Relaxed structures: VMnCo6

In VMnCo6, a fraction x of the V atoms was replaced by Mo. Every composition used one cell of 16 atoms with 2 of these sites, and the atoms and the lattice relaxed.

VMnCo6 (Amm2), relaxed in r2SCAN:
{"group": "Amm2", "cell": {"a": 3.93, "b": 4.905, "c": 8.498}, "sites": [["Co", "2a", 0, 0, 0.4981], ["Co", "2b", 0.5, 0, 0.8288], ["Co", "4d", 0, 0.2472, 0.2509], ["Co", "4e", 0.5, 0.2433, 0.5857], ["Mn", "2b", 0.5, 0, 0.3334], ["V", "2a", 0, 0, 0]]}

VMnCo6 (Amm2), relaxed in PBEsol:
{"group": "Amm2", "cell": {"a": 3.917, "b": 4.896, "c": 8.481}, "sites": [["Co", "2a", 0, 0, 0.4985], ["Co", "2b", 0.5, 0, 0.8293], ["Co", "4d", 0, 0.2478, 0.2507], ["Co", "4e", 0.5, 0.244, 0.5854], ["Mn", "2b", 0.5, 0, 0.3334], ["V", "2a", 0, 0, 0]]}

VMoMn2Co12 (Imm2), spin-polarized, relaxed in PBEsol (doubtful):
{"group": "Imm2", "cell": {"a": 4.954, "b": 7.905, "c": 8.577}, "sites": [["Co", "2a", 0, 0, 0.4989], ["Co", "2b", 0, 0.5, 0.4999], ["Co", "4c", 0.2473, 0.5, 0.2486], ["Co", "4c", 0.2493, 0.5, 0.7521], ["Co", "4d", 0, 0.2511, 0.8287], ["Co", "8e", 0.2431, 0.2479, 0.5856], ["Mn", "4d", 0, 0.2499, 0.3334], ["Mo", "2a", 0, 0, 0.0001], ["V", "2b", 0, 0.5, 0.9998]]}

MoMnCo6 (Amm2), spin-polarized, relaxed in r2SCAN (doubtful):
{"group": "Amm2", "cell": {"a": 4.153, "b": 5.032, "c": 8.713}, "sites": [["Co", "2a", 0, 0, 0.4996], ["Co", "2b", 0.5, 0, 0.1721], ["Co", "4d", 0, 0.2494, 0.2502], ["Co", "4e", 0.5, 0.2419, 0.414], ["Mn", "2b", 0.5, 0, 0.6667], ["Mo", "2a", 0, 0, 0]]}

MoMnCo6 (started in Amm2), spin-polarized, relaxed in PBEsol (doubtful):
{"group": "P-6m2", "cell": {"a": 4.983, "c": 3.975}, "sites": [["Co", "3j", 0.0005, 0.5002, 0], ["Co", "3k", 0.3448, 0.1724, 0.5], ["Mn", "1d", "1/3", "2/3", 0.5], ["Mo", "1a", 0, 0, 0]]}
